Relaxed crystal structures

Mn5B2P (I4/mcm), relaxed in r2SCAN:
{"group": "I4/mcm", "cell": {"a": 5.538, "c": 10.367}, "sites": [["Mn", "4c", 0, 0, 0], ["Mn", "16l", 0.1702, 0.6702, 0.1389], ["B", "8h", 0.3818, 0.8818, 0], ["P", "4a", 0, 0, 0.25]]}

Mn4FeB2P (I4/mcm), relaxed in r2SCAN:
{"group": "I4/mcm", "cell": {"a": 5.525, "c": 10.455}, "sites": [["Fe", "4c", 0, 0, 0], ["Mn", "16l", 0.1712, 0.6712, 0.1388], ["B", "8h", 0.3824, 0.8824, 0], ["P", "4a", 0, 0, 0.25]]}

VMn4B2P (I4/mcm), relaxed in r2SCAN:
{"group": "I4/mcm", "cell": {"a": 5.682, "c": 10.296}, "sites": [["V", "4c", 0, 0, 0], ["Mn", "16l", 0.1703, 0.6703, 0.1381], ["B", "8h", 0.387, 0.887, 0], ["P", "4a", 0, 0, 0.25]]}

Mn5B2P (I4/mcm), relaxed in PBE:
{"group": "I4/mcm", "cell": {"a": 5.5, "c": 10.281}, "sites": [["Mn", "4c", 0, 0, 0], ["Mn", "16l", 0.169, 0.669, 0.1393], ["B", "8h", 0.3811, 0.8811, 0], ["P", "4a", 0, 0, 0.25]]}

Mn4CoB2P (I4/mcm), relaxed in r2SCAN:
{"group": "I4/mcm", "cell": {"a": 5.549, "c": 10.55}, "sites": [["Co", "4c", 0, 0, 0], ["Mn", "16l", 0.1714, 0.6714, 0.1391], ["B", "8h", 0.3833, 0.8833, 0], ["P", "4a", 0, 0, 0.25]]}

MoMn4B2P (I4/mcm), relaxed in r2SCAN:
{"group": "I4/mcm", "cell": {"a": 5.764, "c": 10.456}, "sites": [["Mo", "4c", 0, 0, 0], ["Mn", "16l", 0.1656, 0.6656, 0.1426], ["B", "8h", 0.3866, 0.8866, 0], ["P", "4a", 0, 0, 0.25]]}

Mn5Si2P (I4/mcm), relaxed in r2SCAN:
{"group": "I4/mcm", "cell": {"a": 6.132, "c": 10.76}, "sites": [["Mn", "4c", 0, 0, 0], ["Mn", "16l", 0.1592, 0.6592, 0.1544], ["Si", "8h", 0.3636, 0.8636, 0], ["P", "4a", 0, 0, 0.25]]}

V4FeB2P (I4/mcm), relaxed in r2SCAN:
{"group": "I4/mcm", "cell": {"a": 5.622, "c": 10.649}, "sites": [["Fe", "4c", 0, 0, 0], ["V", "16l", 0.1718, 0.6718, 0.1395], ["B", "8h", 0.3855, 0.8855, 0], ["P", "4a", 0, 0, 0.25]]}

V4MnB2P (I4/mcm), relaxed in r2SCAN:
{"group": "I4/mcm", "cell": {"a": 5.632, "c": 10.635}, "sites": [["Mn", "4c", 0, 0, 0], ["V", "16l", 0.1693, 0.6693, 0.1401], ["B", "8h", 0.3833, 0.8833, 0], ["P", "4a", 0, 0, 0.25]]}

Mn4RuB2P (I4/mcm), relaxed in r2SCAN:
{"group": "I4/mcm", "cell": {"a": 5.656, "c": 10.674}, "sites": [["Ru", "4c", 0, 0, 0], ["Mn", "16l", 0.1657, 0.6657, 0.144], ["B", "8h", 0.3832, 0.8832, 0], ["P", "4a", 0, 0, 0.25]]}

MnCo4B2P (I4/mcm), relaxed in r2SCAN:
{"group": "I4/mcm", "cell": {"a": 5.495, "c": 10.072}, "sites": [["Mn", "4c", 0, 0, 0], ["Co", "16l", 0.1824, 0.6824, 0.1341], ["B", "8h", 0.386, 0.886, 0], ["P", "4a", 0, 0, 0.25]]}
